Relaxed point defects in AlLa2FeO6 (R-3)

Each is one defect in a periodic cell, named by the atoms that it adds and removes. Nearby atoms may have rearranged, and its site needn't be the most stable one. Unless it was free, the lattice is the bulk crystal's, which may come from another functional.

One interstitial O atom (Al6Fe6La12O37), relaxed in r2SCAN+U with the lattice free:
61
Lattice="0.0433 -6.3655 -4.4522 -2.7982 1.6243 -8.9247 13.8082 4.6474 13.4036" pbc="T T T"
Fe -2.768 -1.593 -11.147
O -1.125 -2.223 -10.14
Al 0.022 -3.185 -8.947
O 0.247 -1.57 -7.914
O -1.604 0.683 -7.738
Fe -0.002 0.019 -6.683
La 0.013 -3.211 -5.599
O 4.259 -1.168 -5.564
O 1.592 -0.577 -5.594
O 2.441 -3.158 -5.518
O -1.211 -1.124 -5.519
O -0.313 1.562 -5.451
Al 2.737 -1.598 -4.459
O 0.246 -4.752 -3.493
O 1.225 -2.065 -3.387
La 0.006 0.019 -3.394
O 3.033 -0.017 -3.421
La 2.761 -4.814 -3.35
O 3.862 -2.606 -3.341
La 5.501 -0.046 -3.268
O 1.157 2.217 -3.322
Fe 5.385 -3.161 -2.308
Fe 2.764 1.599 -2.234
O 4.299 -4.374 -1.132
La 2.714 -1.609 -1.119
O 5.073 -1.474 -1.111
O 7.049 0.405 -1.055
O 1.506 0.493 -1.086
O 4.33 1.053 -1.108
La 5.548 3.155 -1.09
Al 0.027 -0.01 -0.011
Al 5.496 -0.015 0.017
La 8.307 1.488 1
O 5.793 1.598 1.009
O 6.698 4.241 1.044
O 9.556 -0.586 1.075
O 4.023 -0.481 1.129
La 5.505 -3.218 1.236
O 6.694 -0.992 1.211
Fe 8.332 -1.715 2.241
O 7.37 1.972 3.193
La 11.08 -0.178 3.346
La 8.389 4.781 3.347
La 5.613 -0.035 3.352
O 9.955 1.905 3.497
O 10.848 4.63 3.502
O 8.222 -0.243 3.584
O 6.666 3.159 3.575
Al 8.442 1.409 4.571
O 8.587 3.094 5.436
O 11.319 -1.684 5.458
O 6.808 1.057 5.549
O 12.334 0.999 5.578
La 11.068 3.078 5.579
O 9.486 0.54 5.78
Fe 11.101 -0.114 6.689
O 12.677 -0.834 7.735
O 9.934 3.943 7.675
O 10.899 1.417 7.986
Al 11.059 3.057 8.941
O 12.196 2.116 10.195
